Relaxed point defects in WN16In14 (Pmn21)

Each is one defect in a periodic cell, named by the atoms that it adds and removes. Nearby atoms may have rearranged, and its site needn't be the most stable one. Unless it was free, the lattice is the bulk crystal's, which may come from another functional.

One interstitial Cu atom (CuIn56N64W4), relaxed in r2SCAN with the lattice free:
125
Lattice="-7.1006 -0.0014 -5.7017 7.1006 -0.0014 -5.7017 0 -24.2305 17.0995" pbc="T T T"
N -3.551 -1.203 -6.813
N 3.549 -1.08 -6.712
N -0.001 -6.993 -6.419
N -1.755 -3.9 -6.397
N 1.762 -3.923 -6.421
N 0.005 -0.792 -6.2
In 1.77 -1.895 -5.76
In 5.329 -1.895 -5.76
In 0 -4.96 -5.732
In -5.32 -1.851 -5.747
In -1.783 -1.851 -5.747
N -0.001 -11.093 -3.573
N -1.771 -8.011 -3.569
N 1.768 -8.011 -3.569
N -3.551 -4.957 -3.564
N 3.549 -4.957 -3.554
N 0.001 -4.903 -3.563
N -5.048 -1.87 -3.59
N -2.054 -1.87 -3.59
N 2.052 -1.898 -3.615
N 5.047 -1.898 -3.615
W 3.549 -1.038 -2.954
In -3.551 -7.007 -2.882
In -0.001 -6.988 -2.884
In 3.549 -7.01 -2.882
In -5.319 -3.924 -2.882
In -1.783 -3.924 -2.882
In 1.78 -3.929 -2.856
In 5.319 -3.929 -2.856
W -3.551 -1.013 -2.903
N -0.002 -13.15 -0.721
N -1.777 -10.068 -0.721
N 1.774 -10.065 -0.721
N -3.551 -6.983 -0.713
N -0.001 -6.991 -0.717
N 3.549 -6.975 -0.714
N -1.764 -3.921 -0.719
N 1.753 -3.899 -0.695
N -0.007 -0.79 -0.499
In -3.551 -11.098 -0.039
In -0.001 -11.097 -0.04
In 3.549 -11.094 -0.039
In -5.325 -8.024 -0.036
In -1.778 -8.024 -0.036
In 1.778 -8.021 -0.035
In 5.321 -8.021 -0.035
In -0.002 -4.958 -0.03
In -3.551 -4.945 -0.02
In 3.549 -4.932 -0.027
N -0.002 -17.262 2.14
N -1.776 -14.172 2.13
N 1.773 -14.17 2.131
N -3.551 -11.089 2.129
N -0.001 -11.092 2.128
N 3.549 -11.089 2.13
N -1.77 -8.01 2.133
N 1.769 -8.009 2.133
N -0.003 -4.901 2.139
In 0.002 -19.303 2.828
In -1.773 -16.215 2.816
In 1.768 -16.212 2.818
In -3.551 -13.142 2.811
In -0.002 -13.141 2.812
In 3.549 -13.141 2.812
In -5.328 -10.069 2.813
In -1.774 -10.069 2.813
In 1.772 -10.069 2.812
In 5.327 -10.069 2.812
In 0 -6.987 2.817
N -0.017 -19.295 4.997
N -5.322 -16.224 4.984
N -1.781 -16.224 4.984
N 1.777 -16.236 4.987
N 5.321 -16.236 4.987
N -3.551 -13.143 4.98
N 0.001 -13.148 4.981
N 3.549 -13.148 4.98
N -1.776 -10.064 4.981
N 1.775 -10.066 4.98
W -0.091 -23.208 5.635
In -1.788 -20.314 5.686
In 1.754 -20.317 5.694
In 3.549 -17.257 5.67
In -3.551 -17.24 5.672
In -0.007 -17.236 5.673
In -5.325 -14.166 5.664
In -1.778 -14.166 5.664
In 1.776 -14.173 5.664
In 5.323 -14.173 5.664
In -0.001 -11.096 5.662
N -0.008 -22.967 7.461
N -5.297 -20.31 7.848
N -1.805 -20.31 7.848
N 0 -17.261 7.842
N -3.551 -17.232 7.839
N 3.549 -17.241 7.835
N -1.775 -14.169 7.833
N 1.774 -14.17 7.832
N 1.795 -20.328 7.855
N 5.304 -20.328 7.855
In -1.785 -22.353 8.496
In 1.785 -22.373 8.487
In -3.551 -19.26 8.533
In -0.004 -19.302 8.53
In 3.549 -19.27 8.522
In -1.77 -16.211 8.52
In 1.771 -16.213 8.518
In 0 -13.14 8.514
N -5.739 -22.321 10.597
N -1.363 -22.321 10.597
N 1.728 -22.449 10.698
N 5.371 -22.449 10.698
N -3.551 -19.354 10.704
N 0.015 -19.293 10.699
N 3.549 -19.318 10.688
W 0.089 -23.206 11.336
In -1.755 -20.315 11.395
In 1.786 -20.313 11.388
In 0.005 -17.235 11.374
Cu 3.549 -23.251 11.453
N 0.006 -22.965 13.163
N 3.549 -23.423 13.542
N -3.551 -23.449 13.653
In -1.787 -22.372 14.189
In 1.783 -22.351 14.197
